Relaxed structures from a DFT study of these cases:
- Zn in place of one Co atom in the top plane of the ferromagnetic Co(0001) surface
- Zn in place of one Co atom 1.9 Å below the ferromagnetic Co(0001) surface
- Zn in place of one Co atom 4.0 Å below the ferromagnetic Co(0001) surface

They can include metastable forms, forms that only their symmetry keeps from distorting, and reference structures, such as a clean host or a free molecule. Many lattices were held, and may come from another functional. Learned potentials proposed many of the starting structures, and made any amorphous part.

A slab (53 Co and 1 Zn atoms, net moment 82.4 μB), relaxed in rev-vdW-DF2 with the first 18 atoms held:
54
Lattice="7.4199 0 0 -3.7099 6.4258 0 0 0 23.5" pbc="T T F"
Co 0 1.428 5.5
Co 2.473 1.428 5.5
Co 4.947 1.428 5.5
Co -1.237 3.57 5.5
Co 1.237 3.57 5.5
Co 3.71 3.57 5.5
Co -2.473 5.712 5.5
Co 0 5.712 5.5
Co 2.473 5.712 5.5
Co 1.237 0.714 7.497
Co 3.71 0.714 7.497
Co 6.183 0.714 7.497
Co 0 2.856 7.497
Co 2.473 2.856 7.497
Co 4.947 2.856 7.497
Co -1.237 4.998 7.497
Co 1.237 4.998 7.497
Co 3.71 4.998 7.497
Co 0.002 1.429 9.515
Co 2.473 1.426 9.511
Co 4.945 1.429 9.515
Co -1.237 3.57 9.513
Co 1.235 3.571 9.511
Co 3.712 3.571 9.511
Co -2.473 5.712 9.512
Co 0 5.712 9.513
Co 2.473 5.71 9.515
Co 1.234 0.71 11.498
Co 3.712 0.71 11.499
Co 6.183 0.714 11.484
Co -0.005 2.856 11.499
Co 2.473 2.856 11.48
Co 4.951 2.856 11.499
Co -1.237 4.998 11.479
Co 1.235 5.002 11.499
Co 3.712 5.002 11.498
Co -0.003 1.426 13.505
Co 2.473 1.432 13.495
Co 4.949 1.426 13.505
Co -1.237 3.582 13.51
Co 1.24 3.568 13.496
Co 3.707 3.568 13.495
Co -2.463 5.706 13.51
Co -0.011 5.706 13.51
Co 2.473 5.715 13.505
Co 1.223 0.731 15.446
Co 3.724 0.731 15.446
Co 0.008 2.835 15.446
Co 4.939 2.835 15.446
Co 2.473 2.856 15.429
Co 1.258 5.001 15.446
Co 3.688 5.001 15.446
Co 6.183 0.714 15.457
Zn -1.237 4.998 15.835

A slab (53 Co and 1 Zn atoms, net moment 82.7 μB), relaxed in rev-vdW-DF2 with the first 18 atoms held:
54
Lattice="7.4199 0 0 -3.7099 6.4258 0 0 0 23.5" pbc="T T F"
Co 0 1.428 5.5
Co 2.473 1.428 5.5
Co 4.947 1.428 5.5
Co -1.237 3.57 5.5
Co 1.237 3.57 5.5
Co 3.71 3.57 5.5
Co -2.473 5.712 5.5
Co 0 5.712 5.5
Co 2.473 5.712 5.5
Co 1.237 0.714 7.497
Co 3.71 0.714 7.497
Co 6.183 0.714 7.497
Co 0 2.856 7.497
Co 2.473 2.856 7.497
Co 4.947 2.856 7.497
Co -1.237 4.998 7.497
Co 1.237 4.998 7.497
Co 3.71 4.998 7.497
Co 0 1.428 9.501
Co 2.475 1.427 9.517
Co 4.945 1.428 9.517
Co -1.237 3.572 9.517
Co 1.237 3.572 9.517
Co 3.71 3.57 9.523
Co -2.472 5.71 9.517
Co 0 5.712 9.514
Co 2.472 5.71 9.517
Co 1.248 0.707 11.465
Co 3.71 0.711 11.495
Co 6.172 0.707 11.465
Co 0 2.869 11.465
Co 2.473 2.855 11.504
Co 4.947 2.855 11.504
Co -1.234 4.999 11.495
Co 1.234 4.999 11.495
Co 3.71 4.999 11.504
Zn 0 1.426 13.495
Co 2.505 1.422 13.53
Co 4.915 1.422 13.53
Co -1.247 3.599 13.53
Co 1.247 3.599 13.53
Co 3.71 3.569 13.523
Co -2.452 5.686 13.53
Co 0 5.711 13.533
Co 2.452 5.686 13.53
Co 1.257 0.701 15.518
Co 3.71 0.705 15.499
Co 6.162 0.701 15.518
Co 0 2.878 15.517
Co 2.473 2.855 15.465
Co 4.947 2.855 15.465
Co -1.23 5 15.499
Co 1.23 5 15.499
Co 3.71 4.997 15.465

A slab (53 Co and 1 Zn atoms, net moment 82.7 μB), relaxed in rev-vdW-DF2 with the first 18 atoms held:
54
Lattice="7.4199 0 0 -3.7099 6.4258 0 0 0 23.5" pbc="T T F"
Co 0 1.428 5.5
Co 2.473 1.428 5.5
Co 4.947 1.428 5.5
Co -1.237 3.57 5.5
Co 1.237 3.57 5.5
Co 3.71 3.57 5.5
Co -2.473 5.712 5.5
Co 0 5.712 5.5
Co 2.473 5.712 5.5
Co 1.237 0.714 7.497
Co 3.71 0.714 7.497
Co 6.183 0.714 7.497
Co 0 2.856 7.497
Co 2.473 2.856 7.497
Co 4.947 2.856 7.497
Co -1.237 4.998 7.497
Co 1.237 4.998 7.497
Co 3.71 4.998 7.497
Co -0.001 1.428 9.514
Co 2.473 1.43 9.52
Co 4.947 1.428 9.514
Co -1.237 3.557 9.484
Co 1.238 3.569 9.52
Co 3.709 3.569 9.52
Co -2.485 5.718 9.484
Co 0.011 5.718 9.484
Co 2.473 5.713 9.514
Co 1.218 0.739 11.502
Co 3.729 0.739 11.502
Co 6.183 0.714 11.5
Co 0.012 2.827 11.502
Co 4.935 2.827 11.502
Co 2.473 2.856 11.499
Zn -1.237 4.998 11.524
Co 1.267 5.002 11.502
Co 3.679 5.002 11.502
Co -0.003 1.426 13.537
Co 2.473 1.425 13.528
Co 4.949 1.426 13.537
Co 1.234 3.571 13.528
Co 3.712 3.571 13.528
Co 2.473 5.715 13.537
Co -1.237 3.554 13.568
Co -2.487 5.72 13.568
Co 0.014 5.72 13.568
Co 1.236 0.717 15.481
Co 3.71 0.717 15.481
Co 6.183 0.714 15.485
Co 0.002 2.854 15.482
Co 2.473 2.856 15.463
Co 4.944 2.854 15.481
Co -1.237 4.998 15.499
Co 1.239 4.997 15.482
Co 3.707 4.997 15.481
